Relaxed surfaces of DyPd2P2 (I4/mmm)

Miller indices refer to the conventional cell with roughly a = 4.0 Å, c = 9.8 Å. A slab's termination, or an adsorbate's site, needn't be the most stable one. Unless it was free, the lattice is the bulk crystal's, which may come from another functional.

A (103) slab (6 Dy, 12 P and 12 Pd atoms), relaxed in r2SCAN:
30
Lattice="4.0764 0 0 -2.0382 7.8506 0 0 0 29.4016" pbc="T T F"
Pd 2.044 1.887 7.887
P 0.006 6.905 8.036
Pd 0.006 0.176 8.242
P 0.006 2.774 8.361
Dy 2.042 4.956 8.492
P 0.004 3.738 10.359
Pd 0.001 6.234 10.431
Dy 2.042 1.413 10.678
P 2.04 7.159 11.251
Pd 2.041 4.641 11.569
Pd 0.002 2.942 12.619
P 0.001 0.566 13.029
Dy 0.001 6.16 13.495
P 2.041 3.885 13.85
Pd 2.041 1.427 13.997
Pd 2.036 7.751 15.405
P 2.036 5.293 15.551
Dy -0.001 3.017 15.906
P 2.037 0.761 16.372
Pd -0.002 6.236 16.782
Pd 2.036 4.537 17.833
P 2.036 2.019 18.15
Dy 2.035 7.765 18.724
Pd -0.001 2.944 18.97
P -0.004 5.44 19.042
Dy 2.034 4.222 20.91
P -0.006 6.404 21.041
Pd 2.032 1.152 21.16
P -0.006 2.273 21.366
Pd 2.032 7.291 21.515

A (112) slab (6 Dy, 12 P and 12 Pd atoms), relaxed in r2SCAN:
30
Lattice="5.7055 0 0 0 5.7648 0 0 0 28.8798" pbc="T T F"
P 3.376 0 7.58
Pd 1.569 1.388 8.354
Dy 4.282 2.882 8.388
Pd 1.569 4.376 8.354
P 5.255 0 8.668
P 1.811 2.882 10.117
Pd 5.613 1.432 10.708
Pd 5.613 4.333 10.708
Dy 2.796 0 10.766
P 3.706 2.882 11.245
P 0.403 0 12.642
Pd 4.207 1.447 13.214
Dy 1.326 2.882 13.187
Pd 4.207 4.318 13.214
P 2.286 0 13.744
P 4.637 2.882 15.136
Dy 5.596 0 15.692
Pd 2.716 1.436 15.665
Pd 2.716 4.329 15.665
P 0.814 2.882 16.238
P 3.217 0 17.634
Dy 4.127 2.882 18.114
Pd 1.31 1.451 18.172
Pd 1.31 4.314 18.172
P 5.112 0 18.763
P 1.668 2.882 20.212
Dy 2.641 0 20.492
Pd 5.354 1.494 20.526
Pd 5.354 4.271 20.526
P 3.547 2.882 21.3

A (215) slab (8 Dy, 16 P and 16 Pd atoms), relaxed in r2SCAN:
40
Lattice="8.1108 0 0 -2.9891 7.54 0 0 0 25.374" pbc="T T F"
P 5.478 0.773 7.888
Pd 3.244 0.143 8.053
P 1.707 2.379 8.148
Dy 2.075 5.143 8.308
Pd 4.106 2.673 8.527
P -0.624 5.708 8.878
Dy -0.913 2.845 9.242
Pd 5.182 5.304 9.171
Pd 0.9 0.404 9.34
P 3.766 7.308 9.308
Pd 2.073 3.089 10.588
P 4.376 3.661 10.615
Dy 4.016 0.555 10.784
P 0.578 5.207 10.767
Pd 3.018 5.7 11.1
Pd 7.179 0.675 11.539
P 1.381 1.202 11.8
P 5.687 2.621 12.038
Dy -2.004 5.832 11.963
Pd -0.182 3.371 12.115
Pd 1.122 5.908 13.259
P 3.365 6.657 13.336
Dy 2.944 3.446 13.411
P 2.548 0.536 13.574
Pd 4.861 1.063 13.835
Pd 6.033 3.578 14.274
Dy -0.086 1.184 14.59
P 0.363 4.072 14.607
P 4.675 5.617 14.759
Pd -1.133 6.189 14.786
Pd 3.03 1.334 16.034
P 5.286 1.971 16.066
Dy 1.854 6.433 16.132
Pd 3.869 3.974 16.203
P 1.564 3.57 16.496
Pd 4.945 6.605 16.847
Dy -1.134 4.135 17.066
P -0.767 6.9 17.226
Pd 0.686 1.596 17.321
P 6.562 0.965 17.486

A (101) slab (4 Dy, 8 P and 8 Pd atoms), relaxed in r2SCAN with the first 8 atoms held:
20
Lattice="4.0764 0 0 -2.0382 5.329 0 0 0 29.4641" pbc="T T F"
P 0 1.983 11.961
P 0 3.998 12.795
Pd 2.038 5.265 13.32
Dy 2.038 2.211 14.261
Pd 0 4.486 15.203
P 0 0.423 15.727
P 0 2.439 16.562
Pd 2.038 3.706 17.086
Pd 2.038 2.442 8.034
P 0 3.531 8.161
P 2.038 0.154 9.013
Pd 0 1.302 9.461
Dy 2.038 3.743 10.57
Pd 2.038 0.745 11.431
Dy 2.038 0.658 17.739
Pd 0 2.217 19.128
P 2.038 5.013 19.356
Pd 2.038 3.295 20.962
Dy 2.038 0.249 21.252
P 0 2.322 21.556

A (213) slab (14 Dy, 28 P and 28 Pd atoms), relaxed in r2SCAN:
70
Lattice="5.7055 0 0 -2.7931 17.9959 0 0 0 26.4961" pbc="T T F"
P 4.727 2.817 7.914
Dy 5.598 0.002 8.026
P 0.555 12.118 8.047
P -0.056 16.964 7.995
Pd 2.863 1.29 8.273
Pd -1.19 10.529 8.412
P 0.928 2.619 8.972
Pd 2.946 3.998 8.965
P 2.408 11.723 9.023
Pd -1.366 13.187 9.004
P -0.933 8.367 9.312
Dy -0.056 5.439 9.393
Dy 1.352 14.7 9.381
Pd -1.356 15.999 9.713
Pd 2.95 6.934 9.815
Pd 2.78 9.691 10.359
Pd 1.308 0.701 10.513
P 0.904 8.141 10.46
P 2.216 17.163 10.614
Dy 4.197 1.935 10.887
Dy 0.017 11.124 10.906
P 3.214 4.993 11.06
P -0.951 14.059 11.149
Pd 1.345 3.449 11.289
Pd 2.819 12.485 11.317
Pd 1.258 6.252 12.013
P -0.6 4.693 12.125
Pd 2.895 15.253 12.077
P 0.93 13.705 12.228
Dy 4.189 7.659 12.468
Dy 0.031 16.643 12.45
P 1.862 1.541 12.702
Pd 1.315 9.046 12.715
P 3.312 10.528 12.672
Pd -2.73 17.972 12.935
Pd -0.183 2.813 13.561
P 3.724 1.248 13.794
P -0.518 10.258 13.825
Pd 1.478 11.739 13.781
Dy 2.762 4.142 14.046
Dy -1.396 13.127 14.028
P 1.863 7.08 14.268
Pd -0.102 5.532 14.419
P -2.312 16.092 14.371
Pd 1.535 14.533 14.483
Pd -0.026 8.3 15.179
Pd 1.448 17.336 15.207
P 3.744 6.726 15.347
P -0.421 15.792 15.436
Dy 1.389 0.854 15.609
Dy 2.776 9.661 15.59
P 0.577 3.622 15.882
Pd 4.278 2.089 15.983
P 1.889 12.645 16.036
Pd 0.013 11.094 16.137
Pd -0.157 13.851 16.681
Pd 4.149 4.786 16.783
Dy 1.441 6.085 17.115
Dy 2.849 15.346 17.103
P 3.726 12.418 17.184
P 4.659 0.17 17.524
Pd 4.159 7.598 17.492
P 0.385 9.062 17.473
Pd -0.153 16.787 17.532
Pd 3.983 10.257 18.084
Pd 2.723 1.499 18.223
P 2.238 8.667 18.45
Dy -0.011 2.788 18.47
P 2.849 3.822 18.502
P -1.934 17.968 18.582

A (113) slab (20 Dy, 40 P and 40 Pd atoms), relaxed in r2SCAN:
100
Lattice="11.5297 0 0 2.8824 13.1054 0 0 0 26.1695" pbc="T T F"
Dy 11.53 0.113 8.032
P 2.813 4.829 7.964
P 8.71 4.829 7.977
P 2.687 0.673 8.381
P 8.841 0.668 8.382
Pd 1.452 2.854 8.404
Pd 10.075 2.853 8.402
Pd 4.156 2.965 8.485
Pd 7.373 2.958 8.492
Dy 5.763 5.552 8.945
Dy 11.531 5.554 8.938
P 2.893 10.521 8.915
P 8.63 10.428 9.015
P 2.877 6.497 9.346
P 8.657 6.478 9.389
Pd 7.253 8.506 9.441
Pd 10.026 8.524 9.425
Pd 4.256 8.555 9.437
Pd 13.051 8.568 9.423
Dy 5.741 11.281 9.785
Dy 11.555 11.283 9.788
P 5.763 2.804 10.144
Pd 4.318 0.821 10.248
P 11.527 2.853 10.228
Pd 7.212 0.816 10.259
P 8.644 12 10.48
Pd 1.428 0.934 10.587
Pd 10.096 0.941 10.588
P 2.884 11.986 10.596
Dy 2.852 3.688 10.989
Dy 8.679 3.703 10.992
P 5.757 8.452 11.21
P 11.534 8.478 11.185
Pd 1.46 6.508 11.429
Pd 4.295 6.454 11.399
Pd 7.217 6.459 11.437
Pd 10.085 6.507 11.473
P 5.761 4.462 11.619
P 11.538 4.535 11.651
Dy 2.889 9.282 12.07
Dy 8.639 9.297 12.05
P 2.937 0.983 12.365
P 8.593 0.981 12.368
Pd 4.335 11.998 12.531
Pd 12.957 12.008 12.523
Pd 7.219 12.091 12.451
Pd 10.067 12.092 12.455
P 5.794 10.088 12.692
P 11.506 10.086 12.687
Dy 5.761 1.803 12.983
Dy 11.534 1.793 13.186
P 2.853 6.613 13.478
P 8.671 6.615 13.482
Pd 4.312 4.703 13.638
Pd 7.22 4.693 13.647
Pd 1.428 4.611 13.719
Pd 10.11 4.609 13.714
P 2.828 2.613 13.804
P 8.702 2.615 13.801
Dy 5.758 7.42 14.099
Dy 11.538 7.405 14.119
P 8.638 12.166 14.518
P 2.886 12.239 14.551
Pd 7.187 10.193 14.74
Pd 10.092 10.194 14.697
Pd 12.96 10.243 14.732
Pd 4.352 10.247 14.771
P 2.89 8.249 14.959
P 8.643 8.224 14.985
Dy 5.795 13.013 15.181
Dy 11.498 12.998 15.178
Pd 4.337 2.662 15.583
Pd 7.198 2.655 15.582
P 5.763 4.716 15.573
P 11.533 4.701 15.689
P 5.767 0.743 15.942
Pd 1.446 2.775 15.922
Pd 10.083 2.779 15.91
P 11.532 0.792 16.026
Dy 2.907 5.421 16.385
Dy 8.622 5.418 16.382
Pd 4.391 8.147 16.732
Pd 7.126 8.133 16.747
Pd 10.151 8.177 16.745
Pd 12.924 8.196 16.729
P 5.77 10.204 16.823
P 11.52 10.223 16.78
P 11.547 6.273 17.155
Dy 2.884 11.15 17.225
Dy 8.645 11.148 17.232
P 5.754 6.18 17.254
Pd 1.609 0.63 17.685
Pd 9.921 0.638 17.677
Pd 4.313 0.742 17.766
Pd 7.219 0.743 17.768
P 3.078 2.923 17.789
P 8.454 2.928 17.788
Dy 5.764 3.483 18.138
P 5.834 11.873 18.205
P 11.467 11.872 18.192

A (213) slab (7 Dy, 14 P and 14 Pd atoms), relaxed in r2SCAN with the first 13 atoms held:
35
Lattice="5.7055 0 0 1.4562 8.9979 0 0 0 26.2288" pbc="T T F"
P 3.308 5.005 11.125
Pd 1.397 3.467 11.256
Pd 1.397 6.238 12.053
P 5.191 4.7 12.184
Dy 4.249 7.623 12.451
P 1.852 1.547 12.718
Pd 5.646 0.01 12.85
Pd 5.646 2.78 13.646
P 3.734 1.242 13.778
Dy 2.793 4.165 14.045
P 1.852 7.087 14.312
Pd 5.646 5.55 14.443
Pd 5.646 8.32 15.24
P 4.745 2.784 7.942
Dy 5.603 0.001 8.032
P 4.159 7.974 7.994
Pd 2.849 1.306 8.295
P 0.946 2.639 8.994
Pd 2.999 4.016 8.992
Dy 5.593 5.674 9.375
Pd 2.899 6.946 9.717
Pd 1.352 0.678 10.541
P 6.465 8.159 10.577
Dy 4.238 1.993 10.889
P 3.745 6.773 15.386
Dy 1.29 0.729 15.613
P 6.074 3.62 15.975
Pd 4.188 2.082 16.093
Pd 4.036 4.826 16.678
P 2.207 3.39 17.133
Dy 1.303 6.258 17.08
P 4.584 0.109 17.519
Pd 4.078 7.632 17.526
Pd 2.48 1.283 18.132
P 2.182 8.693 18.52

A (314) slab (9 Dy, 18 P and 18 Pd atoms), relaxed in r2SCAN:
45
Lattice="5.7055 0 0 -2.7931 12.5573 0 0 0 25.6179" pbc="T T F"
P 4.761 2.973 7.85
Pd 2.998 1.367 8.039
P -1.566 7.894 8.419
Dy 1.313 8.884 8.564
P 0.908 2.487 8.786
P 0.443 11.693 8.772
Pd 2.867 3.939 8.948
Pd -1.391 10.167 9.026
Dy -0.129 5.405 9.485
P 2.316 11.318 9.848
Pd 1.265 0.3 9.864
Pd 2.886 6.683 9.999
Dy 4.229 1.667 10.587
P 0.753 7.758 11.005
Pd 1.334 2.971 11.145
P 3.254 4.581 11.163
Pd 2.757 9.248 11.171
Dy -0.048 10.511 11.683
P -0.564 4.109 12.182
Pd 1.351 5.679 12.162
Pd 2.82 11.926 12.16
P 1.848 0.88 12.272
Dy -1.456 6.954 12.809
P 3.738 0.471 13.346
P 3.357 9.799 13.436
Pd -0.027 1.982 13.458
Pd 1.442 8.229 13.456
Dy 2.841 3.397 13.935
Pd 0.036 4.661 14.447
P -0.461 9.327 14.455
Pd 1.459 10.937 14.473
P 2.04 6.15 14.613
Dy -1.436 12.241 15.031
Pd -0.093 7.225 15.618
Pd 4.322 1.051 15.754
P 0.477 2.59 15.77
Dy 2.922 8.503 16.133
Pd 4.184 3.741 16.592
Pd -0.074 9.969 16.67
P 2.35 2.215 16.846
P 1.885 11.422 16.832
Dy 1.48 5.024 17.053
P 4.359 6.014 17.198
Pd -0.205 12.541 17.579
P -1.968 10.935 17.767
